Relaxed structures from a DFT study of B on Si's site next to interstitial O in SiGe (F-43m); an ordered alloy

They can include metastable forms, forms that only their symmetry keeps from distorting, and reference structures, such as a clean host or a free molecule. Many lattices were held, and may come from another functional. Learned potentials proposed many of the starting structures, and made any amorphous part.

A supercell with the defect (1 B, 108 Ge, 1 O and 107 Si atoms, charge -1), relaxed in r2SCAN:
217
Lattice="-0.0001 0 -16.6403 16.6402 0 0.0001 0 -16.6402 0" pbc="T T T"
Ge 2.833 -13.824 -16.619
Ge 0.004 -11.096 -16.638
Ge 5.562 -11.078 -16.637
Ge 5.537 0.001 -16.638
O 0.428 -15.917 -15.75
Si 15.192 -1.502 -15.363
Si 6.93 -15.255 -15.255
Si 12.49 -15.262 -15.262
Si 9.708 -12.482 -15.255
Si 1.389 -9.704 -15.252
Si 6.94 -9.698 -15.252
Si 12.483 -9.71 -15.254
Si 4.158 -6.923 -15.256
Si 9.691 -6.946 -15.252
Si 15.253 -6.932 -15.258
Si 6.921 -4.154 -15.255
Si 12.427 -4.21 -15.257
Si 1.394 -4.115 -15.313
Si 4.098 -1.379 -15.303
Si 9.706 -1.388 -15.256
Si 15.286 -12.499 -15.242
Si 4.196 -12.443 -15.236
Si 1.563 -15.052 -15.027
Ge 5.565 -13.857 -13.856
Ge 11.1 -13.872 -13.872
Ge 2.788 -11.069 -13.852
Ge 8.326 -11.09 -13.866
Ge 13.875 -11.103 -13.875
Ge 0.001 -8.316 -13.867
Ge 5.552 -8.309 -13.867
Ge 11.097 -8.32 -13.868
Ge 2.764 -5.517 -13.899
Ge 8.318 -5.54 -13.869
Ge 13.867 -5.545 -13.871
Ge -0.001 -2.764 -13.907
Ge 5.508 -2.758 -13.903
Ge 11.098 -2.771 -13.868
Ge 8.317 -0.001 -13.87
Ge 13.928 -0.008 -13.934
Ge 2.867 -16.607 -13.796
Ge 0.061 -13.743 -13.745
Si 9.708 -15.255 -12.484
Si 15.287 -15.244 -12.505
Si 6.945 -12.471 -12.474
Si 12.484 -12.483 -12.483
Si 4.172 -9.687 -12.473
Si 9.711 -9.704 -12.48
Si 15.256 -9.706 -12.481
Si 1.389 -6.915 -12.495
Si 6.936 -6.925 -12.479
Si 12.482 -6.93 -12.481
Si 4.154 -4.153 -12.492
Si 9.706 -4.153 -12.482
Si 15.263 -4.147 -12.494
Si 1.39 -1.364 -12.506
Si 6.916 -1.387 -12.496
Si 12.516 -1.371 -12.512
Si 4.222 -15.231 -12.419
Si 1.421 -12.382 -12.382
Ge 0.005 -16.638 -11.098
Ge 2.792 -13.852 -11.064
Ge 8.326 -13.866 -11.091
Ge 13.876 -13.878 -11.106
Ge 5.551 -11.089 -11.089
Ge 11.098 -11.095 -11.095
Ge 2.774 -8.305 -11.093
Ge 8.323 -8.317 -11.094
Ge 13.866 -8.322 -11.097
Ge -0.002 -5.543 -11.098
Ge 5.543 -5.54 -11.097
Ge 11.092 -5.544 -11.097
Ge 2.763 -2.767 -11.107
Ge 8.313 -2.769 -11.101
Ge 13.87 -2.771 -11.101
Ge 5.58 0 -11.058
Ge 11.107 -0.003 -11.107
Ge 0 -11.035 -11.033
Si 1.389 -15.252 -9.705
Si 12.484 -15.254 -9.711
Si 6.95 -15.248 -9.689
Si 4.173 -12.469 -9.686
Si 9.711 -12.479 -9.705
Si 15.255 -12.482 -9.706
Si 1.394 -9.666 -9.667
Si 6.936 -9.703 -9.704
Si 12.482 -9.708 -9.708
Si 4.161 -6.925 -9.706
Si 9.708 -6.931 -9.707
Si 15.254 -6.932 -9.71
Si 1.386 -4.156 -9.71
Si 6.93 -4.155 -9.709
Si 12.481 -4.158 -9.713
Si 4.156 -1.386 -9.709
Si 9.708 -1.385 -9.714
Si 15.256 -1.386 -9.712
Ge 0.001 -13.868 -8.316
Ge 5.553 -13.867 -8.307
Ge 11.097 -13.87 -8.32
Ge 2.774 -11.092 -8.304
Ge 8.323 -11.094 -8.317
Ge 13.866 -11.098 -8.32
Ge -0.001 -8.294 -8.294
Ge 5.546 -8.317 -8.317
Ge 11.095 -8.322 -8.321
Ge 2.773 -5.542 -8.318
Ge 8.317 -5.545 -8.322
Ge 13.867 -5.547 -8.324
Ge 0.003 -2.771 -8.32
Ge 5.542 -2.773 -8.319
Ge 11.097 -2.775 -8.323
Ge 2.773 -0.001 -8.316
Ge 8.319 -0.002 -8.314
Ge 13.87 -0.001 -8.323
Si 4.159 -15.255 -6.925
Si 9.698 -15.253 -6.94
Si 15.254 -15.257 -6.932
Si 1.389 -12.493 -6.918
Si 6.937 -12.478 -6.925
Si 12.481 -12.482 -6.931
Si 4.161 -9.704 -6.925
Si 9.707 -9.707 -6.932
Si 15.254 -9.709 -6.933
Si 1.387 -6.912 -6.913
Si 6.932 -6.931 -6.932
Si 12.48 -6.935 -6.935
Si 4.157 -4.155 -6.93
Si 9.704 -4.158 -6.936
Si 15.253 -4.162 -6.937
Si 1.386 -1.387 -6.927
Si 6.916 -1.383 -6.923
Si 12.486 -1.389 -6.932
Ge 11.072 -0.006 -5.569
Ge 2.765 -13.896 -5.519
Ge 8.318 -13.87 -5.54
Ge 13.867 -13.871 -5.545
Ge -0.001 -11.098 -5.543
Ge 5.544 -11.097 -5.539
Ge 11.092 -11.097 -5.544
Ge 2.773 -8.317 -5.542
Ge 8.318 -8.323 -5.544
Ge 13.867 -8.325 -5.547
Ge -0.001 -5.53 -5.529
Ge 5.542 -5.547 -5.546
Ge 11.091 -5.549 -5.549
Ge 2.775 -2.773 -5.536
Ge 8.312 -2.775 -5.549
Ge 13.879 -2.778 -5.541
Ge 5.518 -0.009 -5.517
Ge 16.635 -0.004 -5.54
Si 6.922 -15.256 -4.156
Si 12.442 -15.259 -4.197
Si 4.155 -12.49 -4.155
Si 9.707 -12.482 -4.154
Si 15.259 -12.489 -4.152
Si 1.386 -9.708 -4.158
Si 6.931 -9.708 -4.155
Si 12.48 -9.712 -4.159
Si 4.157 -6.93 -4.153
Si 9.704 -6.934 -4.159
Si 15.252 -6.937 -4.163
Si 6.924 -4.158 -4.159
Si 12.479 -4.163 -4.164
Si 9.695 -1.388 -4.167
Si 1.397 -15.308 -4.119
Si 1.376 -4.139 -4.139
Si 4.107 -1.37 -4.106
Si 15.287 -1.421 -4.14
Ge 13.802 -0.034 -2.855
Ge -0.001 -13.897 -2.773
Ge 5.507 -13.905 -2.761
Ge 11.099 -13.869 -2.77
Ge 2.766 -11.104 -2.768
Ge 8.312 -11.103 -2.768
Ge 13.869 -11.1 -2.771
Ge 0.003 -8.319 -2.771
Ge 5.543 -8.321 -2.771
Ge 11.095 -8.324 -2.775
Ge 2.776 -5.535 -2.771
Ge 8.311 -5.549 -2.775
Ge 13.878 -5.543 -2.779
Ge 5.534 -2.773 -2.774
Ge 11.075 -2.783 -2.784
Ge 8.316 -0.002 -2.772
Ge 0.132 -2.686 -2.68
Ge 2.612 -0.15 -2.628
Si 15.212 -15.346 -1.488
B 1.37 -1.446 -1.454
Si 4.097 -15.307 -1.386
Si 9.706 -15.256 -1.388
Si 1.385 -12.498 -1.374
Si 6.913 -12.499 -1.388
Si 12.515 -12.509 -1.372
Si 4.155 -9.709 -1.385
Si 9.707 -9.714 -1.385
Si 15.256 -9.709 -1.387
Si 1.387 -6.926 -1.388
Si 6.914 -6.92 -1.383
Si 12.484 -6.933 -1.39
Si 9.694 -4.166 -1.39
Si 4.106 -4.099 -1.37
Si 15.284 -4.143 -1.419
Si 6.924 -1.386 -1.387
Si 12.459 -1.406 -1.405
Ge 16.521 -0.415 -0.408
Ge 2.609 -2.622 -0.15
Ge 8.318 -13.87 0
Ge 13.927 -13.928 -0.004
Ge 11.106 -11.107 -0.002
Ge 2.773 -8.316 0
Ge 8.314 -8.318 -0.002
Ge 13.869 -8.324 -0.001
Ge 11.061 -5.579 -0.008
Ge 5.515 -5.515 -0.009
Ge 16.634 -5.542 -0.003
Ge 13.785 -2.875 -0.034
Ge 8.315 -2.773 -0.001
Ge 11.096 -0.005 -0.004
